Relaxed point defects in BaZnGeSe4 (Ama2)

Each is one defect in a periodic cell, named by the atoms that it adds and removes. Nearby atoms may have rearranged, and its site needn't be the most stable one. Unless it was free, the lattice is the bulk crystal's, which may come from another functional.

One interstitial Ge atom (Ba8Ge9Se32Zn8, charge +2), relaxed in r2SCAN:
57
Lattice="0 -11.0968 -6.4979 0 11.0968 -6.4979 11.3972 0 -6.4979" pbc="T T T"
Zn 8.608 -1.73 -16.756
Ge 8.601 2.384 -16.297
Se 6.775 2.618 -14.791
Se 10.412 2.67 -14.758
Se 8.585 -4.958 -14.508
Se 8.552 -1.199 -14.421
Zn 8.542 -7.269 -13.513
Zn 8.528 3.842 -13.511
Ge 8.531 -3.145 -13.045
Ba 5.764 -0.018 -12.984
Ge 8.559 7.942 -13.042
Ba 11.325 -0.077 -12.919
Se 10.406 8.22 -11.572
Se 6.69 -2.921 -11.549
Se 10.339 -2.899 -11.52
Se 4.77 2.947 -11.546
Se 6.762 8.226 -11.514
Se 1.105 2.735 -11.366
Se 8.637 -10.519 -11.278
Se 8.547 -6.767 -11.171
Se 2.842 -4.478 -11.229
Se 2.792 -0.668 -11.179
Se 8.533 0.577 -11.241
Se 8.549 4.348 -11.179
Zn 8.495 -1.763 -10.275
Ba 5.695 -5.637 -9.76
Ba 11.305 -5.532 -9.769
Ge 2.826 -2.585 -9.772
Ge 1.096 0.591 -9.818
Ge 8.53 2.41 -9.791
Zn 3.139 2.991 -9.767
Ba 11.347 5.522 -9.8
Ba 5.82 5.622 -9.742
Se 1.012 -2.755 -8.262
Se 4.656 -2.79 -8.289
Se 6.715 2.671 -8.277
Se 10.365 2.677 -8.301
Se 1.028 8.363 -8.307
Se 4.662 8.425 -8.271
Se 2.954 1.143 -8.09
Se 2.833 4.784 -8.063
Se 2.732 -6.26 -7.959
Se 8.518 -4.962 -8.025
Se 8.503 -1.23 -7.952
Se 2.882 -10.025 -7.885
Zn 2.853 -3.921 -6.975
Zn 2.85 7.536 -6.915
Ba 11.309 -0.062 -6.73
Ge 2.917 -8.09 -6.532
Ba 5.774 -0.079 -6.502
Ge 2.778 3.015 -6.486
Se 4.639 2.752 -5.064
Se 0.995 2.757 -4.985
Se 2.855 -0.676 -4.793
Se 2.866 -4.469 -4.645
Zn 2.854 1.599 -3.734
Ge 2.858 -2.492 -3.327

One interstitial Ge atom (Ba8Ge9Se32Zn8, charge +3, atomic moments summing to 0.7 μB), loosely relaxed in r2SCAN:
57
Lattice="0 -11.0968 -6.4979 0 11.0968 -6.4979 11.3972 0 -6.4979" pbc="T T T"
Zn 8.545 -1.642 -16.711
Ge 8.574 2.439 -16.25
Ba 11.389 5.518 -16.205
Se 6.769 2.566 -14.695
Se 10.399 2.685 -14.733
Se 8.667 -4.937 -14.508
Se 8.548 -1.145 -14.352
Zn 8.568 -7.215 -13.417
Zn 8.592 3.052 -13.153
Ge 8.573 -3.128 -13.07
Ba 5.622 -0.067 -13.072
Ge 8.501 8.176 -12.979
Ba 0.098 0.044 -12.928
Se 6.479 -3.259 -11.834
Se 4.708 2.839 -11.573
Se 10.361 8.26 -11.561
Se 10.316 -2.829 -11.459
Se 1.058 2.851 -11.481
Se 6.697 8.343 -11.487
Se 2.915 -0.616 -11.274
Se 8.54 0.803 -11.289
Se 8.584 -10.457 -11.242
Se 2.892 -4.441 -11.233
Se 8.536 4.442 -11.223
Se 8.502 -6.685 -11.076
Zn 2.911 1.741 -10.241
Zn 9.198 -1.193 -10.136
Ge 2.998 -2.484 -9.935
Ba 5.703 5.54 -9.762
Ba 5.508 -5.905 -9.716
Ge 8.548 2.59 -9.697
Ge 7.114 -2.707 -9.532
Se 4.921 -2.689 -8.419
Se 1.285 -2.665 -8.301
Se 0.983 8.412 -8.268
Se 4.633 8.386 -8.336
Se 8.273 -4.519 -8.25
Se 10.385 2.738 -8.231
Se 6.727 2.764 -8.208
Se 2.742 -6.253 -8.028
Se 2.837 4.884 -8.048
Se 2.836 -9.968 -7.943
Se 2.863 1.139 -7.944
Se 8.531 -0.855 -7.817
Zn 2.838 7.19 -7.078
Zn 2.516 -4.148 -6.894
Ba 0.074 -0.01 -6.617
Ge 2.784 3.082 -6.57
Ge 2.845 -8.058 -6.526
Ba 5.626 0.084 -6.417
Se 0.962 2.827 -5.063
Se 4.577 2.788 -5.04
Se 2.783 -0.663 -4.799
Se 2.825 -4.448 -4.605
Zn 2.737 1.639 -3.781
Ge 2.781 -2.439 -3.304
Ba 0.014 5.542 -3.347

One interstitial Ge atom (Ba8Ge9Se32Zn8, charge +1, atomic moments summing to 0.6 μB), loosely relaxed in r2SCAN:
57
Lattice="0 -11.0968 -6.4979 0 11.0968 -6.4979 11.3972 0 -6.4979" pbc="T T T"
Zn 8.613 -1.715 -16.749
Ge 8.604 2.396 -16.262
Se 6.744 2.636 -14.798
Se 10.356 2.678 -14.653
Se 8.58 -4.954 -14.502
Se 8.532 -1.185 -14.411
Zn 8.56 -7.263 -13.489
Zn 8.475 3.846 -13.473
Ge 8.524 -3.135 -13.042
Ba 5.693 0.02 -12.968
Ge 8.573 7.951 -13.038
Ba 11.332 -0.103 -12.914
Se 6.683 -2.882 -11.551
Se 4.781 2.96 -11.553
Se 10.416 8.235 -11.563
Se 10.323 -2.913 -11.501
Se 6.775 8.225 -11.508
Se 8.653 -10.504 -11.256
Se 2.848 -4.454 -11.279
Se 8.522 0.596 -11.237
Se 1.012 2.553 -11.193
Se 8.573 -6.759 -11.15
Se 2.694 -0.632 -11.115
Se 8.556 4.368 -11.148
Zn 8.493 -1.741 -10.267
Ba 5.72 -5.597 -9.796
Ba 11.342 -5.604 -9.775
Ge 2.809 -2.581 -9.785
Ge 8.534 2.422 -9.773
Zn 3.102 2.915 -9.823
Ba 11.394 5.523 -9.793
Ba 5.796 5.584 -9.759
Ge 0.969 0.516 -9.657
Se 1.024 8.354 -8.366
Se 4.675 -2.739 -8.337
Se 10.378 2.689 -8.288
Se 4.668 8.421 -8.324
Se 2.881 -6.18 -8.185
Se 1.02 -2.779 -8.248
Se 6.734 2.675 -8.239
Se 2.953 1.134 -8.057
Se 2.852 4.763 -8.078
Se 8.54 -4.958 -8.014
Se 2.895 -9.998 -7.9
Se 8.532 -1.212 -7.939
Zn 2.898 -3.99 -7.058
Zn 2.85 7.513 -6.98
Ba 11.375 -0.039 -6.719
Ge 2.835 -7.971 -6.557
Ba 5.777 -0.076 -6.502
Ge 2.802 3.004 -6.488
Se 4.658 2.757 -5.053
Se 1.013 2.75 -4.988
Se 2.868 -0.694 -4.839
Se 2.873 -4.496 -4.699
Zn 2.874 1.577 -3.734
Ge 2.861 -2.514 -3.382

Se in place of one Ba atom (Ba7Ge8Se33Zn8, charge +2), relaxed in r2SCAN:
56
Lattice="0 -11.0968 -6.4979 0 11.0968 -6.4979 11.3972 0 -6.4979" pbc="T T T"
Zn 8.62 -2.639 -16.354
Ge 8.821 2.682 -16.319
Se 6.928 2.62 -14.897
Se 10.547 2.87 -14.726
Se 8.563 -4.774 -14.574
Se 8.52 -1.141 -14.468
Zn 8.355 -7.053 -13.53
Zn 8.643 3.901 -13.478
Ba 5.583 -0.07 -13.126
Ge 8.54 -3.004 -12.965
Ge 8.616 8.061 -12.962
Se 10.871 -9.939 -12.876
Se 0.878 2.714 -11.65
Se 4.441 2.818 -11.568
Se 6.723 -2.828 -11.465
Se 10.371 -2.772 -11.49
Se 10.425 8.246 -11.466
Se 6.77 8.257 -11.456
Se 2.742 -0.769 -11.423
Se 9.094 -10.332 -11.303
Se 8.673 -6.513 -11.227
Se 2.957 -4.442 -11.229
Se 8.457 0.578 -11.248
Se 8.604 4.324 -11.063
Zn 2.994 1.317 -10.288
Zn 8.54 -1.711 -10.141
Ge 2.884 -2.492 -9.854
Ba 5.62 5.541 -9.859
Ba 5.719 -5.596 -9.773
Ge 8.344 2.344 -9.793
Se 4.706 8.346 -8.372
Se 1.061 -2.735 -8.333
Se 4.687 -2.748 -8.309
Se 6.639 2.71 -8.2
Se 10.268 2.76 -8.175
Se 1.077 8.525 -8.204
Se 2.877 4.893 -8.06
Se 2.573 -10.073 -8.003
Se 2.826 -6.217 -8.047
Se 8.497 -4.881 -7.926
Se 2.865 1.09 -7.941
Se 8.642 -1.079 -7.833
Zn 2.856 7.25 -7.053
Zn 2.85 -3.837 -7.016
Ge 2.785 -8.12 -6.753
Ba 0.011 -0.03 -6.591
Ge 2.882 3.079 -6.595
Ba 5.683 -0.095 -6.512
Se 1.031 2.819 -5.122
Se 4.668 2.788 -5.041
Se 2.839 -0.71 -4.843
Se 2.794 -4.427 -4.707
Zn 2.805 1.583 -3.843
Ba 0.149 5.582 -3.415
Ge 2.812 -2.474 -3.3
Ba 0.011 -5.322 -3.122

Se in place of one Ba atom (Ba7Ge8Se33Zn8, charge +4), relaxed in r2SCAN:
56
Lattice="0 -11.0968 -6.4979 0 11.0968 -6.4979 11.3972 0 -6.4979" pbc="T T T"
Zn 8.639 -2.617 -16.353
Ge 8.779 2.677 -16.317
Se 6.917 2.643 -14.868
Se 10.545 2.879 -14.774
Se 8.5 -4.757 -14.567
Se 8.395 -1.146 -14.471
Zn 8.315 -7.041 -13.538
Zn 8.662 3.898 -13.477
Ba 11.327 -0.001 -13.164
Ge 8.487 -2.996 -12.954
Se 10.768 -9.968 -12.855
Ba 5.663 0.116 -12.937
Ge 8.656 8.057 -12.933
Se 0.863 2.651 -11.638
Se 10.366 -2.763 -11.525
Se 2.751 -0.805 -11.467
Se 4.326 2.871 -11.459
Se 6.773 8.268 -11.456
Se 6.696 -2.81 -11.436
Se 10.459 8.26 -11.44
Se 8.998 -10.344 -11.295
Se 8.645 -6.524 -11.234
Se 8.528 0.579 -11.215
Se 2.953 -4.548 -11.095
Se 8.604 4.326 -11.07
Zn 2.852 1.285 -10.298
Zn 8.542 -1.712 -10.141
Ge 2.881 -2.483 -9.858
Ba 5.678 5.543 -9.878
Ge 8.364 2.355 -9.785
Ba 5.768 -5.591 -9.716
Ba 11.341 -5.354 -9.711
Se 1.05 -2.722 -8.35
Se 4.687 -2.736 -8.321
Se 6.622 2.728 -8.236
Se 2.84 4.735 -8.236
Se 4.261 8.556 -8.152
Se 2.808 -6.229 -8.061
Se 10.251 2.753 -8.129
Se 2.715 -10.031 -8.031
Se 1.801 8.728 -7.954
Se 8.568 -4.868 -7.909
Se 2.862 0.996 -7.943
Se 8.762 -1.103 -7.828
Zn 2.843 -3.873 -7.113
Zn 2.819 6.684 -6.914
Ge 2.766 -8.11 -6.736
Ba 5.775 -0.08 -6.582
Ge 2.873 2.99 -6.634
Se 1.039 2.837 -5.144
Se 4.702 2.832 -5.127
Se 2.846 -0.58 -4.953
Se 2.806 -4.474 -4.769
Zn 2.864 1.773 -3.812
Ge 2.844 -2.443 -3.668
Ba 0.084 5.563 -3.352

Se in place of one Ba atom (Ba7Ge8Se33Zn8, charge -2), loosely relaxed in r2SCAN:
56
Lattice="0 -11.0968 -6.4979 0 11.0968 -6.4979 11.3972 0 -6.4979" pbc="T T T"
Se 10.978 1.515 -18.067
Zn 8.6 -1.807 -16.819
Ge 8.639 2.403 -16.369
Se 6.721 2.687 -14.868
Se 10.318 2.744 -14.695
Se 8.544 -4.963 -14.505
Se 8.563 -1.219 -14.486
Zn 8.442 3.877 -13.56
Zn 8.623 -7.37 -13.543
Ba 5.703 -0.028 -13.182
Ge 8.552 -3.126 -13.06
Ba 11.383 -0.017 -13.099
Ge 8.569 8.024 -13.107
Se 6.716 -2.853 -11.574
Se 4.882 2.814 -11.633
Se 6.714 8.189 -11.596
Se 10.379 8.189 -11.602
Se 10.354 -2.843 -11.535
Se 2.92 -0.676 -11.349
Se 8.504 0.631 -11.344
Se 1.412 2.954 -11.285
Se 8.27 -10.582 -11.208
Se 8.519 -6.727 -11.234
Se 2.834 -4.402 -11.204
Se 8.516 4.421 -11.229
Zn 8.503 -1.651 -10.253
Zn 3.177 1.525 -10.286
Ge 8.546 2.458 -9.863
Ba 5.698 -5.578 -9.836
Ge 2.886 -2.439 -9.841
Ba 5.7 5.532 -9.801
Ba 11.356 5.508 -9.806
Ba 11.34 -5.513 -9.741
Se 10.346 2.595 -8.366
Se 1.057 -2.723 -8.318
Se 4.685 -2.743 -8.307
Se 6.713 2.672 -8.33
Se 4.644 8.348 -8.325
Se 1.003 8.438 -8.267
Se 2.893 -6.213 -8.062
Se 8.482 -4.904 -8.078
Se 2.84 4.897 -8.001
Se 2.747 -10.002 -7.904
Se 8.61 -1.115 -7.939
Se 2.863 1.113 -7.94
Zn 2.862 -3.897 -7.05
Zn 2.775 7.256 -7.034
Ge 3.006 -8.062 -6.619
Ba 5.696 -0.057 -6.598
Ge 2.853 3.06 -6.552
Se 1.034 2.801 -5.04
Se 4.664 2.797 -5.039
Se 2.837 -0.673 -4.78
Se 2.817 -4.434 -4.714
Zn 2.856 1.637 -3.727
Ge 2.785 -2.494 -3.302

Se in place of one Ba atom (Ba7Ge8Se33Zn8, charge -4), loosely relaxed in r2SCAN:
56
Lattice="0 -11.0968 -6.4979 0 11.0968 -6.4979 11.3972 0 -6.4979" pbc="T T T"
Zn 8.614 -1.701 -16.869
Ge 8.504 2.408 -16.271
Se 10.339 2.668 -14.752
Se 6.698 2.676 -14.74
Se 8.558 -4.925 -14.57
Se 8.535 -1.19 -14.522
Se 10.862 -7.75 -14.139
Zn 8.581 -7.233 -13.474
Zn 8.531 3.965 -13.522
Ge 8.523 -3.124 -13.117
Ba 5.656 -0.074 -13.065
Ge 8.536 7.942 -13.116
Ba 11.251 -0.033 -12.894
Se 6.645 -3.019 -11.667
Se 10.388 8.304 -11.689
Se 10.323 -2.948 -11.565
Se 6.728 8.231 -11.561
Se 4.75 2.758 -11.518
Se 8.341 0.464 -11.399
Se 8.589 -10.452 -11.268
Se 1.156 2.803 -11.262
Se 8.474 4.705 -11.339
Se 2.842 -0.665 -11.208
Se 8.49 -6.696 -11.091
Se 2.855 -4.407 -11.146
Zn 8.417 -1.705 -10.383
Zn 2.959 1.628 -10.156
Ba 11.261 5.592 -9.976
Ba 5.806 5.409 -9.808
Ba 0.008 5.503 -9.776
Ba 5.685 -5.587 -9.723
Ge 2.864 -2.451 -9.75
Ge 8.971 2.243 -9.643
Se 4.678 8.304 -8.301
Se 8.552 -4.884 -8.213
Se 1.027 -2.737 -8.243
Se 4.665 -2.734 -8.213
Se 1.031 8.381 -8.236
Se 6.824 2.696 -8.141
Se 2.881 -6.253 -7.96
Se 8.415 -1.261 -8.036
Se 10.465 1.003 -8.023
Se 2.845 4.86 -7.913
Se 2.78 -10.003 -7.802
Se 2.843 1.083 -7.811
Zn 2.835 -3.959 -7.009
Zn 2.825 7.234 -6.989
Ba 5.789 0.052 -6.509
Ge 2.824 -8.069 -6.431
Ge 2.83 3.036 -6.445
Se 0.985 2.78 -4.949
Se 4.601 2.796 -4.877
Se 2.859 -4.457 -4.665
Se 2.843 -0.679 -4.722
Zn 2.781 1.613 -3.611
Ge 2.813 -2.516 -3.264

Se in place of one Ba atom (Ba7Ge8Se33Zn8, charge +1, atomic moments summing to 0.7 μB), relaxed in r2SCAN:
56
Lattice="0 -11.0968 -6.4979 0 11.0968 -6.4979 11.3972 0 -6.4979" pbc="T T T"
Se 9.305 0.543 -17.37
Ge 8.809 2.635 -16.251
Se 6.87 2.671 -14.891
Se 8.532 -4.755 -14.561
Se 10.498 2.952 -14.634
Se 8.511 -1.154 -14.518
Zn 8.542 -7.15 -13.621
Zn 8.542 4.024 -13.519
Ba 5.622 -0.041 -13.116
Ba 11.392 -0.009 -13.1
Ge 8.523 -2.98 -12.965
Ge 8.562 8.096 -13.019
Se 10.852 -9.996 -12.553
Se 4.487 2.813 -11.553
Se 6.716 -2.782 -11.459
Se 10.349 -2.746 -11.488
Se 0.965 2.692 -11.53
Se 6.72 8.227 -11.495
Se 10.369 8.226 -11.506
Se 2.782 -0.776 -11.406
Se 8.678 -6.635 -11.272
Se 8.484 0.655 -11.32
Se 2.915 -4.457 -11.226
Se 8.491 4.451 -11.153
Zn 2.918 1.357 -10.307
Zn 8.53 -1.595 -10.159
Ge 8.463 2.453 -9.858
Zn 8.568 8.358 -9.866
Ba 5.711 -5.587 -9.839
Ge 2.876 -2.505 -9.849
Ba 5.594 5.523 -9.813
Ba 11.387 -5.352 -9.681
Se 10.356 2.776 -8.388
Se 4.682 8.35 -8.35
Se 4.675 -2.775 -8.302
Se 1.049 -2.748 -8.331
Se 6.721 2.704 -8.256
Se 1.054 8.497 -8.227
Se 2.8 -6.24 -8.052
Se 2.832 4.881 -8.051
Se 2.687 -10.083 -7.992
Se 8.472 -4.802 -8.04
Se 2.858 1.08 -7.949
Se 8.624 -1.02 -7.833
Zn 2.827 7.242 -7.051
Zn 2.836 -3.884 -7.027
Ge 2.821 -8.138 -6.734
Ba 5.689 -0.087 -6.55
Ge 2.87 3.061 -6.593
Se 1.057 2.799 -5.077
Se 4.687 2.781 -5.074
Se 2.845 -0.711 -4.84
Se 2.792 -4.438 -4.706
Zn 2.856 1.584 -3.821
Ba 0.074 5.565 -3.431
Ge 2.805 -2.481 -3.303

Se in place of one Ba atom (Ba7Ge8Se33Zn8, charge +3, atomic moments summing to 0.7 μB), loosely relaxed in r2SCAN:
56
Lattice="0 -11.0968 -6.4979 0 11.0968 -6.4979 11.3972 0 -6.4979" pbc="T T T"
Se 9.248 0.502 -17.365
Ge 8.771 2.6 -16.259
Se 6.858 2.683 -14.876
Se 10.488 2.953 -14.677
Se 8.467 -4.749 -14.553
Se 8.372 -1.168 -14.525
Zn 8.526 -7.152 -13.637
Zn 8.552 4.022 -13.528
Ba 11.313 0.017 -13.202
Ge 8.47 -2.975 -12.954
Ge 8.603 8.083 -12.999
Ba 5.695 0.14 -12.939
Se 10.764 -10.026 -12.578
Se 10.349 -2.743 -11.533
Se 0.91 2.642 -11.542
Se 4.391 2.87 -11.463
Se 6.716 8.214 -11.509
Se 10.391 8.227 -11.477
Se 6.694 -2.763 -11.425
Se 2.789 -0.806 -11.444
Se 8.628 -6.672 -11.285
Se 8.557 0.645 -11.297
Se 8.497 4.442 -11.162
Se 2.921 -4.553 -11.082
Zn 2.837 1.322 -10.315
Zn 8.541 -1.602 -10.154
Ge 8.483 2.453 -9.859
Zn 8.564 8.356 -9.866
Ba 5.76 -5.58 -9.776
Ba 11.291 -5.41 -9.79
Ge 2.872 -2.486 -9.841
Ba 5.646 5.509 -9.827
Se 10.359 2.764 -8.366
Se 1.032 -2.727 -8.346
Se 4.671 -2.748 -8.297
Se 6.715 2.708 -8.292
Se 2.78 4.74 -8.217
Se 4.273 8.556 -8.145
Se 2.787 -10.023 -8.008
Se 2.777 -6.238 -8.049
Se 8.533 -4.792 -8.036
Se 2.877 0.999 -7.951
Se 1.818 8.757 -7.933
Se 8.753 -1.049 -7.828
Zn 2.824 -3.898 -7.106
Zn 2.747 6.694 -6.899
Ge 2.782 -8.112 -6.699
Ba 5.813 -0.052 -6.581
Ge 2.856 2.981 -6.627
Se 1.053 2.811 -5.104
Se 4.705 2.842 -5.144
Se 2.857 -0.572 -4.946
Se 2.785 -4.469 -4.75
Zn 2.9 1.784 -3.783
Ge 2.849 -2.433 -3.656
Ba 0.017 5.553 -3.376

Se in place of one Ba atom (Ba7Ge8Se33Zn8, charge -1, atomic moments summing to 0.6 μB), loosely relaxed in r2SCAN:
56
Lattice="0 -11.0968 -6.4979 0 11.0968 -6.4979 11.3972 0 -6.4979" pbc="T T T"
Se 11.151 0.971 -18.081
Zn 8.607 -1.821 -16.754
Ge 8.527 2.455 -16.275
Se 6.687 2.717 -14.799
Se 10.321 2.723 -14.74
Se 8.538 -4.933 -14.503
Se 8.547 -1.177 -14.448
Zn 8.6 -7.3 -13.561
Zn 8.496 3.912 -13.531
Ba 5.675 -0.036 -13.11
Ba 11.395 -0.023 -13.064
Ge 8.569 8.048 -13.08
Ge 8.54 -3.107 -13.038
Se 4.733 2.842 -11.616
Se 10.383 8.229 -11.573
Se 6.727 8.256 -11.555
Se 6.714 -2.83 -11.543
Se 10.342 -2.829 -11.518
Se 2.871 -0.685 -11.357
Se 1.216 2.856 -11.419
Se 8.508 0.647 -11.324
Se 8.476 -10.508 -11.23
Se 8.587 -6.736 -11.216
Se 2.846 -4.409 -11.219
Se 8.511 4.416 -11.199
Zn 3.078 1.531 -10.296
Zn 8.509 -1.639 -10.232
Ba 5.708 -5.56 -9.864
Ge 2.873 -2.452 -9.846
Ge 8.552 2.455 -9.827
Ba 11.364 5.525 -9.822
Ba 5.694 5.555 -9.809
Ba 11.354 -5.478 -9.704
Se 4.682 -2.751 -8.319
Se 1.051 -2.726 -8.321
Se 10.364 2.647 -8.34
Se 6.709 2.704 -8.323
Se 4.659 8.356 -8.339
Se 1.025 8.459 -8.284
Se 2.864 -6.212 -8.089
Se 8.491 -4.886 -8.058
Se 2.774 -10.039 -7.958
Se 2.858 1.114 -7.957
Se 2.85 4.896 -8.035
Se 8.61 -1.099 -7.918
Zn 2.854 -3.895 -7.054
Zn 2.792 7.263 -7.05
Ge 2.93 -8.085 -6.694
Ba 5.715 -0.047 -6.625
Ge 2.872 3.069 -6.576
Se 1.064 2.808 -5.057
Se 4.691 2.798 -5.067
Se 2.868 -0.689 -4.827
Se 2.82 -4.448 -4.724
Zn 2.883 1.612 -3.781
Ge 2.804 -2.491 -3.324

Se in place of one Zn atom (Ba8Ge8Se33Zn7, charge +1, atomic moments summing to 0.6 μB), relaxed in r2SCAN:
56
Lattice="0 -11.0968 -6.4979 0 11.0968 -6.4979 11.3972 0 -6.4979" pbc="T T T"
Zn 8.605 -1.717 -16.758
Ge 8.603 2.445 -16.296
Se 6.771 2.702 -14.8
Se 10.413 2.693 -14.768
Se 8.54 -4.939 -14.522
Se 8.567 -1.171 -14.43
Zn 8.54 -7.252 -13.515
Zn 8.574 3.854 -13.512
Ge 8.535 -3.12 -13.055
Ba 5.744 0.022 -13.081
Ge 8.572 7.974 -13.049
Ba 11.335 -0.001 -12.931
Se 4.744 2.981 -11.759
Se 6.697 -2.841 -11.566
Se 10.415 8.255 -11.57
Se 10.338 -2.879 -11.523
Se 6.777 8.21 -11.508
Se 8.502 0.62 -11.265
Se 8.658 -10.484 -11.247
Se 8.574 -6.711 -11.182
Se 2.842 -4.191 -11.184
Se 8.522 4.383 -11.18
Se 2.782 -0.461 -11.113
Zn 8.511 -1.703 -10.281
Se 2.402 1.685 -10.024
Ba 11.383 -5.554 -9.781
Ba 5.733 -5.505 -9.788
Ge 8.517 2.44 -9.797
Ba 5.703 5.525 -9.766
Ba 11.367 5.567 -9.801
Ge 2.795 -2.39 -9.625
Se 6.71 2.68 -8.27
Se 10.354 2.7 -8.315
Se 1.035 8.38 -8.315
Se 4.676 8.377 -8.291
Se 2.865 -6.145 -8.151
Se 0.981 -2.712 -8.174
Se 4.657 -2.656 -8.213
Se 8.563 -4.935 -8.025
Se 2.839 4.833 -7.994
Se 2.873 -10.004 -7.945
Se 8.538 -1.185 -7.945
Se 2.941 0.984 -7.646
Zn 2.845 7.24 -7.063
Zn 2.858 -3.917 -6.983
Ge 2.901 -7.973 -6.708
Ba 11.358 0.001 -6.647
Ba 5.845 -0.005 -6.408
Ge 2.867 3.088 -6.436
Se 0.946 -8.115 -5.366
Se 1.037 2.83 -4.964
Se 4.696 2.84 -4.961
Se 2.877 -0.68 -4.811
Se 2.856 -4.458 -4.661
Zn 2.869 1.599 -3.769
Ge 2.868 -2.484 -3.324

Se in place of one Ge atom (Ba8Ge7Se33Zn8, charge +2), loosely relaxed in r2SCAN:
56
Lattice="0 -11.0968 -6.4979 0 11.0968 -6.4979 11.3972 0 -6.4979" pbc="T T T"
Zn 8.55 -1.657 -16.774
Ge 8.716 2.412 -16.447
Se 10.863 2.394 -15.407
Se 7.043 2.615 -14.763
Se 8.547 -4.841 -14.573
Se 8.56 -1.115 -14.441
Zn 8.946 -6.895 -13.419
Zn 8.154 4.211 -13.415
Ge 8.546 -3.042 -13.042
Ba 5.718 -0.008 -12.985
Ge 8.554 8.059 -13.043
Ba 11.379 11.09 -12.983
Se 10.364 -2.85 -11.534
Se 6.728 -2.833 -11.531
Se 6.738 8.251 -11.532
Se 10.374 8.26 -11.534
Se 8.454 -10.467 -11.398
Se 8.647 0.632 -11.404
Se 2.852 -0.683 -11.274
Se 8.597 -6.626 -11.128
Se 2.851 -4.443 -11.136
Se 8.506 4.474 -11.125
Se 0.805 2.685 -10.993
Se 4.902 2.684 -11.002
Zn 8.553 -1.654 -10.278
Zn 2.852 1.531 -10.157
Ge 8.38 2.412 -9.952
Ba 5.71 -5.559 -9.83
Ge 2.852 -2.484 -9.78
Ba 11.392 5.537 -9.827
Ba 0.041 5.654 -9.701
Ba 5.663 5.655 -9.703
Se 6.235 2.399 -8.906
Se 1.027 -2.748 -8.279
Se 4.677 -2.746 -8.28
Se 10.057 2.611 -8.274
Se 1.044 8.409 -8.207
Se 4.66 8.409 -8.209
Se 2.855 -6.196 -8.103
Se 8.553 -4.837 -8.077
Se 2.853 4.896 -7.996
Se 2.849 -9.908 -7.926
Se 8.538 -1.112 -7.945
Se 2.851 1.097 -7.816
Zn 2.852 -3.851 -6.995
Zn 2.851 7.192 -6.974
Se 2.858 -7.951 -6.532
Ba 0.074 -0.075 -6.515
Ba 5.63 -0.069 -6.514
Ge 2.851 3.096 -6.514
Se 1.008 2.84 -5.034
Se 4.694 2.841 -5.033
Se 2.849 -4.386 -4.661
Se 2.851 -0.607 -4.656
Zn 2.852 1.749 -3.767
Ge 2.851 -2.448 -3.23

Se in place of one Ge atom (Ba8Ge7Se33Zn8, charge +3, atomic moments summing to 0.6 μB), loosely relaxed in r2SCAN:
56
Lattice="0 -11.0968 -6.4979 0 11.0968 -6.4979 11.3972 0 -6.4979" pbc="T T T"
Zn 8.534 -1.689 -16.765
Ge 8.675 2.405 -16.466
Se 10.824 2.394 -15.378
Se 7.018 2.613 -14.775
Se 8.56 -4.846 -14.572
Se 8.573 -1.118 -14.447
Zn 8.981 -6.895 -13.434
Zn 8.131 4.203 -13.435
Ge 8.568 -3.042 -13.049
Ba 5.756 -0.017 -12.955
Ge 8.532 8.057 -13.049
Ba 11.341 11.08 -12.957
Se 10.377 -2.874 -11.532
Se 6.745 -2.842 -11.544
Se 6.726 8.226 -11.527
Se 10.358 8.256 -11.548
Se 8.441 -10.486 -11.394
Se 8.657 0.613 -11.394
Se 2.85 -0.671 -11.276
Se 2.852 -4.44 -11.157
Se 8.616 -6.634 -11.145
Se 8.483 4.462 -11.144
Se 0.749 2.635 -10.857
Se 4.954 2.636 -10.853
Zn 8.57 -1.688 -10.27
Zn 2.851 1.514 -10.116
Ge 8.427 2.405 -9.965
Ba 5.747 -5.532 -9.894
Ba 11.353 5.565 -9.897
Ge 2.852 -2.49 -9.802
Ba 0.035 5.668 -9.682
Ba 5.668 5.669 -9.68
Se 6.28 2.397 -8.875
Se 1.031 -2.76 -8.288
Se 4.673 -2.76 -8.288
Se 10.091 2.613 -8.282
Se 1.043 8.438 -8.202
Se 4.659 8.44 -8.205
Se 2.851 -6.129 -8.134
Se 8.542 -4.845 -8.075
Se 2.85 -9.835 -7.955
Se 8.523 -1.118 -7.952
Se 2.851 4.9 -8.006
Se 2.85 1.097 -7.781
Zn 2.85 7.205 -6.984
Zn 2.85 -3.727 -6.933
Se 2.862 -7.875 -6.669
Ba 0.069 -0.094 -6.503
Ba 5.632 -0.092 -6.5
Ge 2.85 3.114 -6.517
Se 1.01 2.843 -5.025
Se 4.69 2.845 -5.024
Se 2.85 -4.388 -4.651
Se 2.849 -0.645 -4.694
Zn 2.85 1.689 -3.833
Ge 2.85 -2.449 -3.223
